Relaxed point defects in Sc5Si6 (Cmmm)

Each is one defect in a periodic cell, named by the atoms that it adds and removes. Nearby atoms may have rearranged, and its site needn't be the most stable one. Unless it was free, the lattice is the bulk crystal's, which may come from another functional.

One interstitial He atom (HeSc10Si12), relaxed in r2SCAN with the lattice free:
23
Lattice="0 0 -8.0537 -3.6938 -0.197 -12.0805 -1.1347 13.6822 0" pbc="T T T"
He -2.984 0.725 -16.107
Si -3.347 7.582 -16.107
Sc -3.483 10.362 -16.107
Si -3.093 2.739 -14.082
Sc -3.233 5.432 -14.095
Si -3.588 12.485 -14.088
Si -3.349 7.582 -12.08
Sc -3.489 10.353 -12.08
Si -1.176 1.321 -10.079
Si -3.093 2.739 -10.079
Sc -3.233 5.432 -10.066
Sc -1.534 8.246 -10.067
Si -1.669 11.005 -10.066
Si -3.588 12.485 -10.073
Sc -1.269 3.242 -8.054
Si -1.414 6.087 -8.054
Sc -1.741 13.223 -8.054
Si -1.176 1.321 -6.028
Sc -1.534 8.246 -6.04
Si -1.669 11.005 -6.041
Sc -1.273 3.25 -4.027
Si -1.42 6.092 -4.027
Sc -1.786 13.175 -4.027
